Relaxed structures: I4/mmm Sr4P2O(001) on P-4m2 CdZnTe2(100) [zincblende (110)]

6 cells of Sr4P2O(001) on 5 of CdZnTe2(100), with [2-10] along [02-1]; the film is strained by +3.3% and −0.8% in the plane and −0.4% along its normal. The learned potential PET-MAD placed the film on the substrate, for up to three pairs of terminations. DFT then relaxed up to 6 Å on each side of the interface, with the rest of the substrate held and the rest of the film rigid, and the same atoms of each slab alone.

The interface (25 Cd, 18 O, 36 P, 72 Sr, 50 Te and 25 Zn atoms), relaxed in r2SCAN+rVV10:
226
Lattice="-8.861 6.3806 0 -4.4305 -12.7613 0 0 0 57.6" pbc="T T F"
Te -4.432 -11.117 6.756
Te -8.863 -4.736 6.756
Te -4.432 -4.736 6.756
Te -8.863 1.645 6.756
Te -4.432 1.645 6.756
Zn -6.649 -9.983 7.545
Zn -11.079 -3.602 7.545
Zn -6.649 -3.602 7.545
Zn -2.219 -3.603 7.545
Zn -6.649 2.778 7.545
Cd -4.429 -12.674 9.1
Cd -8.86 -6.293 9.1
Cd -4.429 -6.293 9.1
Cd -8.86 0.088 9.1
Cd -4.429 0.088 9.1
Te -6.646 -8.044 9.269
Te -11.077 -1.663 9.269
Te -6.646 -1.663 9.269
Te -2.216 -1.663 9.269
Te -6.646 4.718 9.269
Te -4.431 -11.034 11.424
Zn -6.646 -9.571 11.424
Te -8.861 -4.653 11.424
Te -4.431 -4.653 11.424
Zn -11.076 -3.19 11.424
Zn -6.646 -3.19 11.424
Zn -2.215 -3.19 11.424
Te -8.861 1.727 11.424
Te -4.431 1.727 11.424
Zn -6.646 3.19 11.424
Te -6.646 -8.108 13.64
Cd -8.861 -6.381 13.64
Cd -4.431 -6.381 13.64
Te -11.076 -1.727 13.64
Te -6.646 -1.727 13.64
Te -2.215 -1.727 13.64
Cd -8.861 0 13.64
Cd -4.431 0 13.64
Cd 0 0 13.64
Te -6.646 4.653 13.64
Te -4.431 -11.034 15.855
Zn -6.646 -9.571 15.855
Te -8.861 -4.653 15.855
Te -4.431 -4.653 15.855
Zn -11.076 -3.19 15.855
Zn -6.646 -3.19 15.855
Zn -2.215 -3.19 15.855
Te -8.861 1.727 15.855
Te -4.431 1.727 15.855
Zn -6.646 3.19 15.855
Te -6.646 -8.108 18.07
Cd -8.861 -6.381 18.07
Cd -4.431 -6.381 18.07
Te -11.076 -1.727 18.07
Te -6.646 -1.727 18.07
Te -2.215 -1.727 18.07
Cd -8.861 0 18.07
Cd -4.431 0 18.07
Cd 0 0 18.07
Te -6.646 4.653 18.07
Te -4.431 -11.034 20.285
Zn -6.646 -9.571 20.285
Te -8.861 -4.653 20.285
Te -4.431 -4.653 20.285
Zn -11.076 -3.19 20.285
Zn -6.646 -3.19 20.285
Zn -2.215 -3.19 20.285
Te -8.861 1.727 20.285
Te -4.431 1.727 20.285
Zn -6.646 3.19 20.285
Te -6.609 -8.072 22.422
Te -2.276 -1.621 22.384
Cd -8.864 -0.054 22.419
Te -6.611 4.761 22.354
Te -11.041 -1.816 22.537
Te -6.604 -1.732 22.515
Cd -4.435 -12.737 22.558
Cd -4.358 -6.394 22.553
Cd -8.801 -6.316 22.572
Cd -4.475 0.173 22.675
Zn -2.415 -3.111 24.518
Zn -6.384 3.38 24.537
Zn -6.545 -9.538 24.591
Zn -6.706 -3.354 24.63
Te -8.813 2.009 24.568
Te -4.397 -11.11 24.84
Te -4.419 -4.732 24.848
Zn -10.975 -3.373 24.753
Te -8.799 -4.914 24.989
Te -4.381 1.805 24.985
Cd -8.678 -0.479 25.685
Te -2.469 -1.277 26.439
Te -11.136 -7.769 26.615
Te -10.938 -1.63 26.724
Te -6.117 -8.197 26.782
Te -6.744 -1.988 26.856
Cd -8.465 -6.889 27.358
Cd -4.024 -6.017 27.408
Cd -5.016 -12.126 27.454
Sr -9.177 3.146 27.775
Cd -4.313 -1.626 28.37
Sr -4.898 2.708 28.42
Sr -3.986 -9.024 29.352
Sr -8.789 -0.879 29.396
Sr -6.91 -4.473 29.493
Sr -11.008 -6.504 29.641
P -5.167 -11.926 29.936
P -3.45 -5.76 29.877
P -8.107 -7.545 29.967
P -7.519 2.711 30.06
P -9.908 -3.612 30.218
P -5.707 -1.559 30.326
Sr -3.301 -0.415 31.927
Sr -9.923 1.799 31.905
Sr -6.649 -9.982 32.048
Sr -5.569 -6.776 32.048
O -4.42 -8.88 32.069
O -6.639 -4.637 32.143
O -8.865 -0.384 32.062
Sr -8.864 4.894 32.14
O -11.088 -6.769 32.25
Sr -4.355 -3.593 32.155
Sr -11.064 -1.418 32.221
Sr -6.585 0.699 32.163
Sr -5.523 3.828 32.18
Sr -8.866 -5.685 32.316
Sr -12.153 -4.611 32.32
Sr -7.742 -2.509 32.361
O -2.189 -2.503 32.437
O -4.346 1.721 32.416
P -7.733 -7.826 34.276
P -3.303 -5.699 34.276
P -9.949 -3.573 34.276
P -5.518 -1.446 34.276
P -1.088 0.681 34.276
P -7.734 2.808 34.276
Sr -4.412 -8.891 34.916
Sr -11.058 -6.764 34.916
Sr -6.627 -4.637 34.916
Sr -2.197 -2.51 34.916
Sr -8.842 -0.383 34.916
Sr -4.412 1.744 34.916
Sr -7.737 -7.827 37.298
Sr -3.306 -5.7 37.298
Sr -9.952 -3.573 37.298
Sr -5.521 -1.446 37.298
Sr -1.091 0.681 37.298
Sr -7.737 2.808 37.298
P -4.412 -8.89 37.939
P -11.058 -6.763 37.939
P -6.627 -4.637 37.939
P -2.197 -2.51 37.939
P -8.842 -0.383 37.939
P -4.412 1.744 37.939
Sr -6.627 -9.954 40.076
O -7.734 -7.826 40.075
Sr -5.519 -6.763 40.076
Sr -8.843 -5.7 40.076
O -3.304 -5.699 40.075
Sr -12.165 -4.636 40.076
O -9.95 -3.572 40.075
Sr -4.412 -3.573 40.076
Sr -7.735 -2.509 40.076
Sr -11.058 -1.446 40.076
O -5.519 -1.445 40.075
Sr -3.304 -0.383 40.076
Sr -6.627 0.681 40.076
O -1.089 0.681 40.075
Sr -9.95 1.744 40.076
O -7.734 2.808 40.075
Sr -5.519 3.871 40.076
Sr -8.843 4.935 40.076
P -4.411 -8.89 42.214
P -11.056 -6.763 42.214
P -6.626 -4.636 42.214
P -2.195 -2.509 42.214
P -8.841 -0.382 42.214
P -4.411 1.745 42.214
Sr -7.735 -7.827 42.855
Sr -3.304 -5.7 42.855
Sr -9.95 -3.573 42.855
Sr -5.52 -1.447 42.855
Sr -1.089 0.68 42.855
Sr -7.735 2.807 42.855
Sr -4.414 -8.89 45.236
Sr -11.059 -6.763 45.236
Sr -6.629 -4.636 45.236
Sr -2.198 -2.51 45.236
Sr -8.844 -0.383 45.236
Sr -4.414 1.744 45.236
P -7.735 -7.827 45.878
P -3.304 -5.7 45.878
P -9.95 -3.573 45.878
P -5.519 -1.446 45.878
P -1.089 0.681 45.878
P -7.735 2.808 45.878
Sr -6.628 -9.956 48.079
Sr -5.522 -6.764 48.055
Sr -8.843 -5.702 48.079
Sr -12.168 -4.638 48.055
Sr -4.413 -3.575 48.079
Sr -7.737 -2.511 48.055
Sr -11.058 -1.448 48.079
Sr -3.307 -0.384 48.055
Sr -6.628 0.679 48.079
Sr -9.953 1.743 48.055
Sr -5.522 3.87 48.055
Sr -8.843 4.933 48.079
O -4.412 -8.891 48.175
O -11.058 -6.764 48.175
O -6.627 -4.638 48.175
O -2.197 -2.511 48.175
O -8.843 -0.384 48.175
O -4.412 1.743 48.175
P -7.735 -7.834 50.196
P -3.304 -5.707 50.196
P -9.95 -3.581 50.196
P -5.52 -1.454 50.196
P -1.089 0.673 50.196
P -7.735 2.8 50.196
Sr -4.414 -8.882 50.756
Sr -11.06 -6.755 50.756
Sr -6.63 -4.628 50.756
Sr -2.199 -2.501 50.756
Sr -8.845 -0.374 50.756
Sr -4.414 1.753 50.756

The strained slab of I4/mmm Sr4P2O(001) alone (18 O, 36 P and 72 Sr atoms), relaxed in r2SCAN+rVV10:
126
Lattice="-8.861 6.3806 0 -4.4305 -12.7613 0 0 0 34.56" pbc="T T F"
Sr -4.076 -9.011 6.629
Sr -6.873 -4.641 6.627
Sr -1.855 -2.63 6.626
Sr -4.666 1.741 6.626
Sr -11.023 -6.834 6.705
Sr -8.806 -0.464 6.705
P -7.841 -7.853 7.2
P -3.117 -5.833 7.199
P -9.909 -3.645 7.217
P -5.63 -1.473 7.2
P -0.897 0.549 7.2
P -7.694 2.736 7.217
O -4.357 -8.965 9.144
O -6.6 -4.708 9.139
O -2.141 -2.585 9.136
O -4.386 1.672 9.138
Sr -6.583 -10.037 9.161
Sr -5.489 -6.843 9.21
Sr -4.367 -3.656 9.16
Sr -3.273 -0.462 9.206
O -11.017 -6.836 9.321
O -8.802 -0.456 9.321
Sr -8.813 -5.768 9.367
Sr -12.146 -4.723 9.384
Sr -7.669 -2.568 9.388
Sr -11.008 -1.522 9.377
Sr -6.598 0.613 9.369
Sr -9.93 1.657 9.378
Sr -5.453 3.814 9.385
Sr -8.791 4.858 9.376
P -7.693 -7.899 11.495
P -3.263 -5.772 11.495
P -9.909 -3.645 11.495
P -5.478 -1.518 11.495
P -1.047 0.609 11.495
P -7.693 2.735 11.495
Sr -4.372 -8.963 12.136
Sr -11.018 -6.836 12.136
Sr -6.587 -4.71 12.136
Sr -2.156 -2.583 12.136
Sr -8.802 -0.456 12.136
Sr -4.372 1.671 12.136
Sr -7.696 -7.899 14.517
Sr -3.266 -5.772 14.517
Sr -9.912 -3.646 14.517
Sr -5.481 -1.519 14.517
Sr -1.05 0.608 14.517
Sr -7.696 2.735 14.517
P -4.372 -8.963 15.159
P -11.017 -6.836 15.159
P -6.587 -4.709 15.159
P -2.156 -2.582 15.159
P -8.802 -0.455 15.159
P -4.372 1.672 15.159
Sr -6.587 -10.026 17.296
O -7.694 -7.899 17.294
Sr -5.479 -6.836 17.296
Sr -8.802 -5.772 17.296
O -3.264 -5.772 17.294
Sr -12.125 -4.709 17.296
O -9.909 -3.645 17.294
Sr -4.372 -3.645 17.296
Sr -7.694 -2.582 17.296
Sr -11.018 -1.519 17.296
O -5.479 -1.518 17.294
Sr -3.264 -0.455 17.296
Sr -6.587 0.608 17.296
O -1.048 0.609 17.294
Sr -9.91 1.672 17.296
O -7.694 2.736 17.294
Sr -5.479 3.799 17.296
Sr -8.802 4.862 17.296
P -4.37 -8.962 19.434
P -11.016 -6.835 19.434
P -6.586 -4.709 19.434
P -2.155 -2.582 19.434
P -8.801 -0.455 19.434
P -4.37 1.672 19.434
Sr -7.695 -7.9 20.074
Sr -3.264 -5.773 20.074
Sr -9.91 -3.646 20.074
Sr -5.479 -1.519 20.074
Sr -1.049 0.608 20.074
Sr -7.695 2.735 20.074
Sr -4.373 -8.963 22.456
Sr -11.019 -6.836 22.456
Sr -6.589 -4.709 22.456
Sr -2.158 -2.582 22.456
Sr -8.804 -0.455 22.456
Sr -4.373 1.672 22.456
P -7.694 -7.899 23.097
P -3.264 -5.773 23.097
P -9.91 -3.646 23.097
P -5.479 -1.519 23.097
P -1.049 0.608 23.097
P -7.694 2.735 23.097
Sr -6.588 -10.028 25.298
Sr -5.482 -6.837 25.275
Sr -8.803 -5.774 25.298
Sr -12.128 -4.71 25.275
Sr -4.372 -3.648 25.298
Sr -7.697 -2.583 25.275
Sr -11.018 -1.521 25.298
Sr -3.267 -0.456 25.275
Sr -6.587 0.606 25.298
Sr -9.912 1.67 25.275
Sr -5.482 3.797 25.275
Sr -8.803 4.86 25.298
O -4.372 -8.964 25.395
O -11.018 -6.837 25.395
O -6.587 -4.71 25.395
O -2.156 -2.583 25.395
O -8.802 -0.456 25.395
O -4.372 1.671 25.395
P -7.695 -7.907 27.415
P -3.264 -5.78 27.415
P -9.91 -3.653 27.415
P -5.479 -1.526 27.415
P -1.049 0.601 27.415
P -7.695 2.727 27.415
Sr -4.374 -8.954 27.976
Sr -11.02 -6.827 27.976
Sr -6.589 -4.7 27.976
Sr -2.159 -2.573 27.976
Sr -8.805 -0.447 27.976
Sr -4.374 1.68 27.976

The interface (25 Cd, 18 O, 36 P, 72 Sr, 50 Te and 25 Zn atoms), relaxed in r2SCAN+rVV10:
226
Lattice="-8.861 6.3806 0 -4.4305 -12.7613 0 0 0 57.6" pbc="T T F"
Te -6.65 -8.296 6.707
Te -11.08 -1.916 6.707
Te -6.65 -1.916 6.707
Te -2.219 -1.916 6.707
Te -6.65 4.465 6.707
Cd -8.865 -6.842 7.426
Cd -4.434 -6.842 7.426
Cd -8.865 -0.461 7.426
Cd -4.434 -0.461 7.426
Cd -8.865 5.92 7.426
Zn -6.648 -9.532 9.013
Zn -11.079 -3.151 9.013
Zn -6.648 -3.151 9.013
Zn -2.218 -3.151 9.013
Zn -6.648 3.23 9.013
Te -4.434 -11.014 9.072
Te -8.864 -4.633 9.072
Te -4.434 -4.633 9.072
Te -8.864 1.747 9.072
Te -4.434 1.747 9.072
Te -6.646 -8.108 11.276
Cd -8.861 -6.381 11.276
Cd -4.431 -6.381 11.276
Te -11.076 -1.727 11.276
Te -6.646 -1.727 11.276
Te -2.215 -1.727 11.276
Cd -8.861 0 11.276
Cd -4.431 0 11.276
Cd 0 0 11.276
Te -6.646 4.653 11.276
Te -4.431 -11.034 13.492
Zn -6.646 -9.571 13.492
Te -8.861 -4.653 13.492
Te -4.431 -4.653 13.492
Zn -11.076 -3.19 13.492
Zn -6.646 -3.19 13.492
Zn -2.215 -3.19 13.492
Te -8.861 1.727 13.492
Te -4.431 1.727 13.492
Zn -6.646 3.19 13.492
Te -6.646 -8.108 15.707
Cd -8.861 -6.381 15.707
Cd -4.431 -6.381 15.707
Te -11.076 -1.727 15.707
Te -6.646 -1.727 15.707
Te -2.215 -1.727 15.707
Cd -8.861 0 15.707
Cd -4.431 0 15.707
Cd 0 0 15.707
Te -6.646 4.653 15.707
Te -4.431 -11.034 17.922
Zn -6.646 -9.571 17.922
Te -8.861 -4.653 17.922
Te -4.431 -4.653 17.922
Zn -11.076 -3.19 17.922
Zn -6.646 -3.19 17.922
Zn -2.215 -3.19 17.922
Te -8.861 1.727 17.922
Te -4.431 1.727 17.922
Zn -6.646 3.19 17.922
Te -6.646 -8.108 20.137
Cd -8.861 -6.381 20.137
Cd -4.431 -6.381 20.137
Te -11.076 -1.727 20.137
Te -6.646 -1.727 20.137
Te -2.215 -1.727 20.137
Cd -8.861 0 20.137
Cd -4.431 0 20.137
Cd 0 0 20.137
Te -6.646 4.653 20.137
Zn -6.638 -9.642 22.267
Te -4.41 -4.604 22.334
Zn -11.077 -3.255 22.262
Zn -6.672 -3.23 22.282
Te -8.866 1.807 22.319
Te -4.468 1.762 22.313
Te -4.423 -11.085 22.377
Te -8.867 -4.71 22.384
Zn -2.204 -3.068 22.463
Zn -6.663 3.318 22.455
Te -6.658 -8.138 24.437
Te -11.062 -1.622 24.366
Te -6.612 -1.591 24.382
Cd -4.232 -0.011 24.434
Cd -4.487 -6.375 24.482
Cd -8.854 0.101 24.503
Cd -8.994 -6.541 24.556
Cd -8.806 6.286 24.573
Te -2.179 -1.799 24.809
Te -6.694 4.487 24.806
Zn -11.042 -3.581 26
Zn -6.663 -3.577 25.957
Zn -6.59 -10.043 26.182
Te -8.851 -4.734 26.756
Te -4.448 1.615 26.782
Te -4.3 -11.08 26.935
Te -4.706 -4.959 26.885
Te -9.087 1.52 26.916
Zn -7.066 2.626 28.081
Zn -2.429 -4.995 28.301
Sr -2.861 -0.89 28.41
Sr -10.285 -6.348 29.43
Sr -4.441 -8.532 29.595
Sr -6.534 -4.376 29.634
Sr -8.432 -0.545 29.558
Sr -3.948 2.502 29.819
P -5.347 -1.181 30.167
P -7.015 3.397 30.165
P -5.583 -11.636 30.265
P -7.409 -7.4 30.291
P -3.05 -5.545 30.346
P -9.606 -3.301 30.292
O -8.541 -0.027 32.108
O -4.144 -8.542 32.217
Sr -11.911 -4.305 32.219
Sr -4.079 -3.207 32.24
Sr -9.659 2.133 32.156
Sr -8.645 5.352 32.152
O -6.326 -4.285 32.333
Sr -10.741 -1.164 32.344
Sr -3.062 -0.081 32.333
Sr -6.319 1.032 32.264
O -10.791 -6.396 32.371
Sr -5.264 -6.421 32.418
Sr -8.581 -5.306 32.432
Sr -7.393 -2.153 32.435
O -4.136 2.122 32.42
Sr -6.329 -9.636 32.501
Sr -9.656 -8.48 32.508
O -1.891 -2.176 32.632
P -5.231 -11.726 34.476
P -7.447 -7.472 34.476
P -3.016 -5.345 34.476
P -9.662 -3.219 34.476
P -5.231 -1.092 34.476
P -7.447 3.162 34.476
Sr -4.125 -8.537 35.117
Sr -10.771 -6.41 35.117
Sr -6.34 -4.283 35.117
Sr -1.91 -2.156 35.117
Sr -8.556 -0.029 35.117
Sr -4.125 2.098 35.117
Sr -5.234 -11.726 37.498
Sr -7.45 -7.473 37.498
Sr -3.019 -5.346 37.498
Sr -9.665 -3.219 37.498
Sr -5.234 -1.092 37.498
Sr -7.45 3.162 37.498
P -4.125 -8.536 38.139
P -10.771 -6.409 38.139
P -6.34 -4.282 38.139
P -1.91 -2.156 38.139
P -8.556 -0.029 38.139
P -4.125 2.098 38.139
O -5.232 -11.726 40.275
Sr -6.34 -9.599 40.277
Sr -9.663 -8.536 40.277
O -7.448 -7.472 40.275
Sr -5.232 -6.409 40.277
Sr -8.556 -5.346 40.277
O -3.017 -5.345 40.275
Sr -11.878 -4.282 40.277
O -9.663 -3.218 40.275
Sr -4.125 -3.219 40.277
Sr -7.448 -2.155 40.277
Sr -10.771 -1.092 40.277
O -5.232 -1.091 40.275
Sr -3.017 -0.028 40.277
Sr -6.34 1.035 40.277
Sr -9.663 2.098 40.277
O -7.448 3.162 40.275
Sr -8.556 5.289 40.277
P -4.124 -8.536 42.415
P -10.77 -6.409 42.415
P -6.339 -4.282 42.415
P -1.909 -2.155 42.415
P -8.554 -0.028 42.415
P -4.124 2.099 42.415
Sr -5.233 -11.727 43.055
Sr -7.448 -7.473 43.055
Sr -3.018 -5.346 43.055
Sr -9.663 -3.219 43.055
Sr -5.233 -1.092 43.055
Sr -7.448 3.161 43.055
Sr -4.127 -8.536 45.437
Sr -10.773 -6.409 45.437
Sr -6.342 -4.282 45.437
Sr -1.912 -2.155 45.437
Sr -8.557 -0.028 45.437
Sr -4.127 2.098 45.437
P -5.233 -11.726 46.078
P -7.448 -7.473 46.078
P -3.017 -5.346 46.078
P -9.663 -3.219 46.078
P -5.233 -1.092 46.078
P -7.448 3.162 46.078
Sr -6.341 -9.601 48.279
Sr -9.666 -8.537 48.256
Sr -5.235 -6.41 48.256
Sr -8.556 -5.348 48.279
Sr -11.881 -4.283 48.256
Sr -4.126 -3.221 48.279
Sr -7.451 -2.157 48.256
Sr -10.771 -1.094 48.279
Sr -3.02 -0.03 48.256
Sr -6.341 1.033 48.279
Sr -9.666 2.097 48.256
Sr -8.556 5.287 48.279
O -4.125 -8.537 48.376
O -10.771 -6.41 48.376
O -6.34 -4.283 48.376
O -1.91 -2.157 48.376
O -8.556 -0.03 48.376
O -4.125 2.097 48.376
P -5.233 -11.734 50.396
P -7.448 -7.48 50.396
P -3.017 -5.353 50.396
P -9.663 -3.226 50.396
P -5.233 -1.1 50.396
P -7.448 3.154 50.396
Sr -4.127 -8.527 50.957
Sr -10.773 -6.401 50.957
Sr -6.343 -4.274 50.957
Sr -1.912 -2.147 50.957
Sr -8.558 -0.02 50.957
Sr -4.127 2.107 50.957
